Relaxed point defects in Ag3Ge5P6 (I-43m)

Each is one defect in a periodic cell, named by the atoms that it adds and removes. Nearby atoms may have rearranged, and its site needn't be the most stable one. Unless it was free, the lattice is the bulk crystal's, which may come from another functional.

One interstitial H atom (Ag12Ge20HP24, charge +1), loosely relaxed in HSE06:
57
Lattice="0 0 -10.36 0 10.36 0 10.36 0 0" pbc="T T T"
P 9.081 3.701 -9.072
P 3.738 9.035 -9.072
P 6.676 1.352 -9.009
P 3.977 3.933 -9.003
P 1.391 6.632 -9.014
P 6.574 6.537 -8.916
H 1.648 1.635 -8.721
Ag 10.252 10.205 -8.419
Ge 8.212 8.172 -8.157
Ge 2.544 2.506 -7.85
Ge 0.017 5.183 -7.827
Ge 5.224 10.333 -7.832
Ge 7.462 2.993 -7.362
Ge 3.035 7.412 -7.367
Ag 5.214 5.207 -7.217
P 9.079 1.283 -6.653
P 1.328 9.032 -6.656
P 8.951 6.484 -6.541
P 6.524 8.913 -6.538
P 3.979 1.358 -6.421
P 1.404 3.94 -6.414
Ge 0.014 2.531 -5.173
Ag 7.259 5.155 -5.223
Ag 5.232 7.217 -5.189
Ge 0.036 7.739 -5.208
Ge 2.574 10.33 -5.175
Ge 7.783 10.354 -5.203
Ag 5.224 3.145 -5.142
Ag 3.193 5.195 -5.132
P 8.947 3.823 -3.879
P 3.87 8.909 -3.879
P 6.575 1.44 -3.818
P 1.483 6.538 -3.818
P 9.014 8.969 -3.807
P 1.383 1.34 -3.722
Ag 5.292 5.236 -3.158
Ge 3.029 2.99 -2.953
Ge 7.38 7.341 -3.001
Ge 0.035 5.147 -2.618
Ge 5.191 10.353 -2.609
Ge 8.212 2.209 -2.186
Ge 2.254 8.171 -2.187
Ag 10.322 10.283 -2.148
P 3.873 6.479 -1.452
P 6.521 3.826 -1.448
P 9.021 6.546 -1.378
P 6.594 8.981 -1.374
P 3.736 1.287 -1.326
P 1.326 3.698 -1.326
Ag 10.243 1.932 -0.159
Ag 1.974 10.191 -0.166
Ag 10.322 8.205 -0.059
Ag 8.25 10.283 -0.053
Ge 5.223 2.528 -0.031
Ge 7.784 5.149 -0.001
Ge 2.576 5.181 -0.033
Ge 5.19 7.747 -0.003

One interstitial H atom (Ag12Ge20HP24, charge -1), relaxed in HSE06:
57
Lattice="0 0 -10.36 0 10.36 0 10.36 0 0" pbc="T T T"
Ge 5.176 2.655 -10.355
Ge 2.638 5.192 -10.353
Ge 7.761 5.193 -10.353
Ag 1.998 0.028 -10.258
Ge 5.18 7.771 -10.35
Ag 0.04 2.011 -10.244
P 6.634 1.396 -9.021
P 9.038 3.769 -9.028
P 3.863 3.878 -8.955
P 1.378 6.653 -9.022
P 3.755 9.043 -9.021
P 6.552 6.565 -8.891
Ag 10.132 10.148 -8.331
Ge 8.19 8.198 -8.104
Ge 2.013 2.035 -7.936
Ge 5.206 0.025 -7.78
Ge 0.01 5.224 -7.78
Ge 7.388 3.021 -7.361
Ge 3 7.396 -7.352
Ag 5.183 5.159 -7.253
H 1.238 1.256 -6.709
P 8.991 1.326 -6.616
P 1.307 9.005 -6.615
P 3.872 1.414 -6.509
P 1.403 3.897 -6.507
P 8.919 6.506 -6.496
P 6.497 8.937 -6.501
Ge 2.573 0.02 -5.202
Ge 7.743 0.024 -5.16
Ge 0.017 2.583 -5.205
Ag 5.136 3.12 -5.153
Ag 7.198 5.134 -5.2
Ag 3.115 5.213 -5.196
Ag 5.194 7.199 -5.173
Ge 0.003 7.761 -5.158
P 8.928 3.835 -3.852
P 3.833 8.932 -3.856
P 6.523 1.465 -3.791
P 1.449 6.541 -3.793
P 9.029 9.05 -3.75
P 1.369 1.378 -3.732
Ag 5.163 5.174 -3.155
Ge 7.383 7.407 -2.975
Ge 3.002 3.004 -2.925
Ge 5.152 0.011 -2.581
Ge -0.001 5.166 -2.584
Ge 8.196 2.23 -2.174
Ge 2.223 8.207 -2.173
Ag 0.015 0.05 -2.054
P 6.524 3.863 -1.453
P 3.852 6.534 -1.451
P 3.74 1.33 -1.289
P 1.323 3.753 -1.295
P 9.021 6.601 -1.341
P 6.586 9.039 -1.332
Ag 8.279 0.054 -0.085
Ag 0.027 8.294 -0.086
